Relaxed structures: amorphous Al76Ba14Hf10 oxide

A learned potential made each cell by melting and quenching, and DFT then relaxed it at 0 K.

A cell of the glass, with its volume free (Al30Ba6Hf4O59), relaxed in r2SCAN+rVV10:
99
Lattice="10.896 0 0 0 10.896 0 0 0 10.896" pbc="T T T"
O 10.834 0.732 0.097
Al 7.362 2.003 0.313
O 1.071 8.662 0.276
O 9.084 2.567 0.536
O 6.554 3.62 0.548
O 4.124 4.698 0.5
O 3.917 2.229 0.616
Al 2.797 5.78 0.646
Al 4.838 0.715 0.88
O 3.267 7.325 1.315
O 6.428 1.043 1.562
Al 10.289 1.38 1.681
O 8.584 7.843 1.68
Ba 5.787 8.342 1.717
Al 3.4 3.535 1.814
O 1.918 4.702 1.803
Al 1.728 8.044 1.793
O 3.747 10.691 1.865
Al 6.406 4.168 2.22
O 6.941 5.805 2.272
O 0.528 7.03 2.5
O 9.037 0.517 2.593
O 0.932 0.589 2.678
O 9.662 5.15 2.7
O 10.644 2.756 2.829
Al 8.445 6.518 2.792
O 4.822 3.855 2.914
Al 0.649 5.369 2.941
O 7.616 3.098 3.051
Al 2.504 10.727 3.058
O 2.734 2.593 3.249
O 2.129 9.001 3.243
Hf 7.267 0.985 3.436
Al 9.226 3.61 3.486
Al 1.133 2.044 3.723
O 7.044 9.932 3.853
O 4.856 8.433 4.011
Ba 9.864 9.24 4.095
Al 4.195 2.903 4.279
O 2.822 6.39 4.278
Al 3.22 8.036 4.296
O 5.396 1.639 4.427
O 8.409 7.048 4.444
O 0.801 4.696 4.59
O 2.665 0.358 4.732
Al 6.021 9.172 5.048
O 9.279 3.478 5.238
O 0.609 2.104 5.413
O 7.688 1.304 5.477
O 3.627 3.755 5.693
Al 0.019 3.82 5.93
Hf 2.4 5.405 5.894
Al 7.573 6.61 5.884
O 3.016 8.698 5.961
Al 3.496 10.435 6.017
O 5.243 10.447 6.039
Al 5.965 1.213 6.092
O 7.075 5.019 6.232
O 6.46 7.978 6.317
O 0.492 9.806 6.438
O 8.516 9.78 6.434
Al 8.404 4.049 6.706
O 0.877 6.925 6.67
Al 8.407 0.53 6.881
Hf 0.949 0.782 6.884
O 5.417 2.583 7.028
Al 1.559 8.532 6.966
O 1.345 4.024 7.13
O 9.907 4.901 7.086
O 3.792 5.69 7.289
O 8.65 7.174 7.263
O 2.791 0.211 7.438
Al 7.722 8.66 7.45
Al 4.354 3.973 7.515
Al 10.274 6.531 7.577
O 9.877 0.988 7.676
O 6.871 0.744 7.783
O 8.232 3.105 8.222
Al 6.528 2.687 8.401
O 2.09 8.54 8.631
O 1.064 1.711 8.71
Al 1.565 3.468 8.795
Ba 4.58 7.319 8.809
O 5.657 4.249 8.866
O 3.326 3.378 8.961
O 7.103 9.137 8.995
O 10.473 7.118 9.232
Al 6.578 10.859 9.414
Hf 10.002 1.92 9.582
O 0.054 3.715 9.734
Al 1.197 7.544 9.781
O 5.963 1.877 9.875
O 2.111 6.098 10
Ba 2.397 10.847 10.107
O 8.1 0.64 10.158
Al 4.824 3.443 10.316
O 5.179 10.409 10.467
Ba 9.041 5.133 10.753
Ba 9.385 9.297 10.805

A cell of the glass, with its volume free (Al30Ba5Hf4O58), relaxed in r2SCAN+rVV10:
97
Lattice="10.6644 0 0 0 10.6644 0 0 0 10.6644" pbc="T T T"
O 9.508 9.845 0.152
O 8.28 1.71 0.317
Al 7.942 0.02 0.455
O 3.406 2.528 0.46
Al 10.539 4.579 0.521
O 3.947 5.491 0.469
Al 9.689 7.958 0.471
O 5.71 0.971 0.739
Al 2.903 0.822 0.798
Al 2.817 4.218 0.855
O 1.204 0.346 0.989
O 10.129 6.153 1.174
O 5.188 9.158 1.18
Ba 2.781 7.932 1.341
Ba 6.364 6.925 1.389
O 10.619 3.354 1.724
O 7.425 10.146 2.086
Al 5.598 10.648 2.208
O 3.702 0.357 2.329
O 9.188 8.162 2.295
O 2.364 4.44 2.558
Al 0.812 0.148 2.743
Ba 8.408 2.572 2.791
Al 9.65 6.532 2.823
Al 1.055 3.355 3.057
O 9.817 0.284 3.168
O 8.295 5.505 3.157
Al 8.693 9.638 3.188
O 4.279 6.488 3.322
O 1.386 9.26 3.336
O 1.646 1.669 3.365
O 4.257 3.064 3.473
O 6.037 1.075 3.563
Al 3.424 1.558 3.56
Al 4.06 4.79 3.864
O 0.134 6.711 4.168
O 0.038 3.73 4.391
O 5.943 4.493 4.36
Al 7.272 5.6 4.592
O 6.49 7.177 4.595
Al 1.198 8.136 4.673
Al 4.546 7.461 4.814
Hf 5.783 2.472 4.948
O 8.334 9.26 4.954
O 5.204 9.19 5.071
O 3.843 1.245 5.202
O 2.734 7.53 5.216
O 7.755 2.8 5.355
O 3.437 4.814 5.546
Hf 10.361 5.186 5.596
Al 6.825 8.573 5.589
O 8.46 5.694 5.893
Al 4.633 10.572 6.022
O 0.354 8.817 6.068
O 9.577 0.766 6.288
Al 9.511 9.719 6.265
O 6.148 0.725 6.433
Al 8.859 2.299 6.592
O 4.701 6.979 6.576
Ba 1.435 1.033 6.663
O 1.289 5.628 6.726
Al 2.944 6.45 6.74
O 5.244 3.111 6.957
Al 3.666 3.889 7.029
O 10.059 3.598 7.052
O 3.406 10.199 7.126
O 6.911 8.298 7.385
O 2.22 3.135 7.675
Al 6.165 1.821 7.808
O 9.335 9.076 7.919
Al 5.372 7.617 8.036
O 2.443 7.726 8.045
O 7.897 2.294 8.154
O 3.567 5.238 8.191
Hf 0.479 7.966 8.334
Hf 0.793 4.364 8.412
Ba 7.885 5.251 8.384
O 10.362 6.132 8.483
Al 3.021 9.447 8.627
O 1.258 9.927 8.777
Al 7.909 8.751 8.871
O 5.188 1.153 9.049
O 4.692 8.854 9.009
O 10.532 1.443 9.232
O 5.823 6.464 9.253
Al 9.075 2.288 9.579
Al 4.673 5.21 9.568
O 5.671 3.781 9.829
O 9.646 3.954 9.797
O 7.031 9.965 9.776
O 8.315 7.528 10.081
Al 0.292 10.648 10.098
Al 5.232 10.156 10.164
O 3.37 10.381 10.232
Al 5.087 2.269 10.408
O 1.466 4.543 10.391
O 0.604 8.034 10.356

A cell of the glass, with its volume free (Al30Ba6Hf4O59), relaxed in r2SCAN+rVV10:
99
Lattice="10.917 0 0 0 10.917 0 0 0 10.917" pbc="T T T"
O 4.392 4.994 0.377
O 0.841 10.01 0.458
Al 6.037 5.512 0.802
Al 6.529 2.405 1.003
O 9.642 5.175 1.034
O 7.128 4.151 1.067
O 6.427 0.342 1.151
Al 3.67 3.399 1.234
O 2.362 1.791 1.308
Ba 8.349 7.672 1.392
O 8.282 2.034 1.458
Ba 1.975 6.587 1.526
O 3.849 8.557 1.54
O 9.132 10.177 1.488
Al 8.824 3.786 1.783
O 5.04 2.571 1.932
Al 10.813 9.761 1.86
Al 7.931 0.384 2.058
O 5.994 6.499 2.235
O 10.631 2.773 2.329
Al 1.056 1.689 2.417
O 2.714 4.246 2.46
O 0.004 8.196 2.614
Al 4.869 7.747 2.74
Ba 4.284 0.191 2.817
O 0.463 0.109 2.886
O 5.972 9.034 3.242
O 8.643 3.901 3.543
O 3.53 7.144 3.705
O 7.656 0.248 3.8
O 1.797 1.807 4.045
Al 10.096 3.09 4.016
O 8.669 7.735 4.143
Hf 2.437 3.684 4.301
Al 10.439 7.993 4.273
O 0.43 4.134 4.658
Hf 7.34 9.157 4.653
O 2.259 9.607 4.895
Hf 0.607 0.14 4.976
O 9.795 1.605 4.997
Ba 7.279 5.427 4.955
O 0.879 7.026 5.007
Al 2.537 7.758 4.961
O 4.143 3.116 5.181
O 10.381 9.468 5.232
Al 8.129 1.032 5.342
O 4.549 0.228 5.583
O 6.302 8.068 5.808
O 2.454 4.983 5.883
Al 0.623 5.405 5.913
Al 5.038 1.835 6.023
O 6.816 2.004 6.03
O 9.742 5.766 6.217
Al 3.49 9.918 6.176
O 3.651 8.052 6.348
O 7.91 10.404 6.26
O 5.163 5.501 6.374
O 1.285 0.774 6.652
Al 3.968 4.318 6.736
Al 5.393 7.112 6.951
O 4.792 2.771 7.527
O 0.466 4.503 7.584
Al 9.637 4.748 7.644
Ba 9.653 8.083 7.559
O 8.061 3.999 7.767
O 2.919 9.903 7.84
O 7.008 6.809 7.923
O 1.627 7.007 7.975
Al 7.494 10.611 7.978
Al 1.506 0.007 8.166
Al 3.024 8.093 8.209
O 8.387 1.19 8.334
Hf 6.721 2.47 8.298
O 3.315 4.787 8.396
O 5.935 0.317 8.458
O 4.754 7.681 8.529
Al 1.658 5.355 8.606
O 0.297 9.761 8.721
O 7.766 9.168 8.914
Al 7.391 5.45 8.966
O 6.071 4.302 9.229
O 9.247 5.627 9.165
Al 6.41 8 9.306
O 1.526 1.182 9.429
Al 4.377 4.212 9.651
O 2.597 8.403 10
Al 0.839 8.825 10.114
O 6.329 1.949 10.23
O 1.081 5.188 10.237
Al 5.765 0.166 10.31
Ba 9.994 0.977 10.255
O 3.624 2.85 10.405
O 6.82 6.541 10.43
O 5.667 9.206 10.424
Al 10.394 5.803 10.518
Al 2.775 1.347 10.566
O 10.638 7.559 10.59
O 3.956 0.056 10.73
Al 3.95 9.176 10.859

A cell of the glass, with its volume free (Al30Ba5Hf4O58), relaxed in r2SCAN+rVV10:
97
Lattice="10.6623 0 0 0 10.6623 0 0 0 10.6623" pbc="T T T"
O 1.421 6.178 0.05
Ba 8.155 0.097 0.245
O 6.848 5.385 0.205
Al 8.437 6.316 0.156
O 1.865 9.003 0.424
Al 7.156 3.64 0.52
O 2.467 3.825 0.496
Al 0.676 10.256 0.692
O 3.377 1.559 0.786
O 5.556 2.864 0.792
O 0.259 3.222 1.164
O 9.946 9.314 1.184
O 5.553 10.528 1.174
Al 1.728 7.488 1.315
Al 1.852 2.375 1.571
Al 4.924 1.456 1.796
O 8.961 6.571 1.763
O 8.242 3.848 1.858
O 1.147 0.749 1.976
O 3.284 7.279 2.048
Al 9.673 3.033 2.344
Ba 4.318 4.947 2.339
O 5.886 8.007 2.733
O 9.411 1.378 2.75
O 0.718 7.482 2.829
Hf 9.463 8.359 2.811
Al 6.037 9.829 2.755
Al 8.627 5.381 3
O 7.79 9.607 3.111
O 6.452 1.084 3.192
O 4.185 2.108 3.332
Al 4.13 7.971 3.413
O 1.715 2.997 3.474
O 6.932 5.082 3.512
O 9.991 4.342 3.58
Al 0.44 0.623 3.667
O 4.499 9.788 3.709
O 10.219 9.793 3.968
O 8.684 6.909 4.188
Hf 8.403 0.532 4.346
O 4.69 6.471 4.298
Hf 6.629 7.068 4.415
O 2.012 0.496 4.475
Al 0.838 4.223 4.51
Al 1.414 7.275 4.461
Al 5.467 1.559 4.628
Al 2.858 2.068 4.56
O 1.853 5.605 4.659
O 2.801 8.319 4.654
Al 6.961 4.065 4.951
Al 3.266 10.015 5.027
O 10.216 1.357 5.116
O 8.156 2.821 5.246
O 5.529 3.2 5.333
O 6.651 0.581 5.648
O 4.112 0.915 5.63
O 6.12 8.329 5.831
O 6.866 5.528 5.947
O 0.566 7.876 5.922
O 8.565 9.741 5.926
Al 9.638 2.627 6.185
O 2.743 2.888 6.197
O 0.317 3.789 6.192
Ba 4.059 5.341 6.414
Al 9.769 8.66 6.527
Al 6.885 9.714 6.465
O 2.83 9.931 6.88
Al 3.094 1.128 7.133
Al 1.629 8.663 7.209
Al 7.886 5.871 7.292
O 8.731 7.464 7.394
Al 1.477 3.367 7.572
O 8.519 4.326 7.675
O 0.136 9.636 7.658
O 1.52 1.546 7.849
O 9.45 1.836 7.785
Ba 6.646 2.189 7.75
O 2.338 7.388 8.135
O 6.856 9.655 8.239
Al 0.067 0.674 8.317
O 6.605 6.56 8.378
O 2.68 4.458 8.54
O 4.105 1.483 8.575
Al 7.528 8.082 8.619
O 0.414 3.614 9.041
O 5.331 4.059 9.043
Al 9.303 3.598 9.067
Al 2.593 6.143 9.324
Al 5.681 5.682 9.58
Hf 3.862 2.967 9.915
O 0.009 0.489 10.024
O 8.035 2.719 9.986
O 4.202 6.473 9.955
Ba 4.089 9.413 9.985
O 9.536 5.083 10.2
O 8.061 7.916 10.219
Al 0.652 4.497 10.617

A cell of the glass, with its volume free (Al30Ba6Hf4O59), relaxed in r2SCAN+rVV10:
99
Lattice="10.8927 0 0 0 10.8927 0 0 0 10.8927" pbc="T T T"
O 8.671 5.629 0.083
O 8.647 9.952 0.112
Al 10.268 9.347 0.308
O 0.504 10.679 0.276
O 1.282 6.881 0.359
O 2.064 2.135 0.709
O 5.966 6.488 0.742
O 6.021 10.489 0.738
O 4.073 4.372 0.967
O 9.991 3.87 1.28
Al 7.655 10.807 1.304
O 7.879 1.638 1.51
Al 8.986 5.488 1.843
O 3.333 9.518 1.781
Al 0.619 7.166 1.915
O 10.538 8.657 1.904
Al 5.054 9.881 1.993
Al 8.978 2.751 2.22
O 7.973 6.953 2.29
Ba 5.427 2.646 2.384
Al 6.252 6.784 2.454
O 7.996 4.207 2.684
O 10.346 6.151 2.7
O 5.336 8.234 2.745
O 1.996 6.88 2.939
O 7.985 10.038 2.891
Ba 0.957 0.167 3.084
Hf 3.379 8.13 3.337
O 5.365 0.007 3.418
O 9.993 2.139 3.477
Ba 1.018 4.252 3.519
Hf 8.945 8.257 3.596
O 5.934 5.645 3.733
O 2.936 1.531 4.175
Al 7.409 4.847 4.23
O 2.862 9.708 4.435
Al 6.847 10.291 4.504
O 3.424 4.304 4.697
O 10.4 8.95 4.689
Al 4.114 0.228 4.822
O 8.478 6.084 4.922
O 7.543 8.701 4.89
O 7.404 3.4 5.207
Al 3.526 2.71 5.35
O 3.544 7.451 5.262
O 7.611 0.833 5.376
O 5.048 1.831 5.38
Hf 9.405 1.959 5.456
O 10.824 0.578 5.671
O 10.144 3.919 5.691
Al 3.231 5.721 5.687
O 5.417 10.046 5.709
O 1.484 5.787 5.92
Al 6.576 2.145 6.099
Al 2.83 9 6.131
Al 10.588 9.802 6.211
Al 9.22 5.303 6.314
Ba 6.433 7.158 6.487
O 3.225 10.71 6.59
O 1.149 8.738 6.681
O 2.986 2.543 6.988
Al 0.831 7.008 6.955
O 4.198 5.703 7.145
O 10.071 6.567 7.345
O 9.239 2.08 7.438
O 7.896 5.083 7.433
Al 5.002 9.921 7.427
O 9.398 9.761 7.506
Ba 0.813 3.421 7.733
O 3.836 8.509 7.666
Al 3.107 1.047 7.843
O 6.299 2.597 7.841
O 6.438 9.252 8.149
Al 3.567 6.83 8.272
O 1.778 6.75 8.441
O 4.667 0.401 8.507
Al 7.011 4.09 8.505
O 1.862 0.962 9.027
Hf 8.174 9.532 8.975
Al 8.849 1.874 9.083
Al 9.718 6.792 9.15
O 7.98 7.39 9.22
O 7.522 0.712 9.311
Al 5.846 1.46 9.271
O 6.075 5.179 9.547
O 10.69 5.259 9.568
O 8.189 3.417 9.658
O 2.378 4.26 9.773
O 10.307 8.329 9.771
O 10.382 2.283 9.989
Al 1.552 5.784 9.96
O 3.798 6.751 9.977
Ba 2.55 9.218 10.199
O 4.814 2.339 10.363
Al 7.191 6.326 10.369
Al 0.961 1.339 10.493
Al 9.67 4.056 10.46
Al 3.275 3.15 10.819
Al 4.737 5.532 10.763

A cell of the glass, with its volume free (Al30Ba5Hf4O58), relaxed in r2SCAN+rVV10:
97
Lattice="10.5668 0 0 0 10.5668 0 0 0 10.5668" pbc="T T T"
O 9.379 6.542 0.051
Al 2.373 1.234 0.208
O 9.216 9.167 0.18
O 1.799 10.128 0.232
O 8.578 1.362 0.307
Al 5.031 2.724 0.314
O 4.954 9.378 0.252
O 8.242 3.959 0.488
Hf 10.434 4.914 0.641
Al 3.026 5.182 0.954
O 3.971 6.805 1.024
O 7.039 7.712 1.396
Al 5.981 9.084 1.634
O 6.673 0.128 1.724
Al 8.544 0.48 1.85
O 2.041 2.002 1.78
Al 1.06 9.799 1.836
O 10.388 0.504 1.863
O 5.826 2.863 1.852
Hf 8.992 7.808 1.905
O 10.107 3.4 2.012
O 1.506 5.27 1.977
Al 8.318 3.406 2.161
O 0.581 8.158 2.16
Al 0.376 1.995 2.548
O 9.779 6.044 2.489
O 3.868 4.594 2.577
Al 4.222 6.879 2.84
O 8.723 9.602 2.898
Al 6.236 1.423 3.021
O 8.034 1.853 2.966
O 4.919 8.559 3.035
Al 2.9 1.269 3.138
Al 5.572 4.175 3.103
O 7.392 4.6 3.062
O 4.545 0.761 3.228
Al 0.884 6.654 3.155
O 2.101 10.287 3.171
O 5.511 6.007 3.705
O 2.732 6.559 3.8
Al 2.757 4.63 4.081
Al 7.226 5.987 4.128
O 7.953 7.579 4.079
O 2.848 2.664 4.197
Al 4.858 9.891 4.215
O 0.263 1.816 4.261
O 5.737 2.829 4.342
Al 7.92 9.358 4.424
O 6.548 10.486 4.442
O 0.365 7.194 4.848
O 1.129 4.591 5.003
Al 4.237 2.787 5.272
Ba 0.908 9.85 5.448
Al 0.5 2.983 5.495
O 3.871 4.485 5.551
O 3.878 9.649 5.607
O 7.388 5.749 5.837
O 8.964 9.331 5.821
Al 0.712 5.999 6.054
Ba 4.437 6.959 6.259
Ba 7.255 1.823 6.439
Hf 8.361 7.416 6.391
O 6.562 8.391 6.514
O 4.365 1.732 6.634
O 9.64 3.228 6.553
O 1.409 2.27 6.819
Al 3.845 0.072 7.085
O 9.804 5.965 7.078
O 1.979 6.139 7.287
Al 9.137 4.455 7.738
O 2.287 10.272 7.768
Ba 3.151 3.757 8.138
O 5.08 10.164 8.217
Hf 0.155 2.036 8.347
Al 6.411 8.785 8.25
O 7.589 4.054 8.429
O 8.033 7.696 8.428
O 8.682 1.611 8.49
O 0.341 8.014 8.737
O 10.492 0.025 8.871
Al 1.603 6.766 8.879
O 5.296 7.482 8.893
Al 1.42 9.515 9.098
O 10.182 3.939 9.151
O 7.187 10.042 9.306
O 2.658 8.077 9.363
Al 9.367 7.898 9.528
Al 8.831 0.114 9.637
O 1.632 2.26 9.633
O 6.22 2.086 9.736
Al 7.929 2.727 9.732
Al 5.581 0.292 9.821
O 1.709 5.498 10.114
Ba 6.668 5.773 10.209
Al 4.168 7.974 10.162
O 4.18 4.205 10.51
O 4.1 1.265 10.559
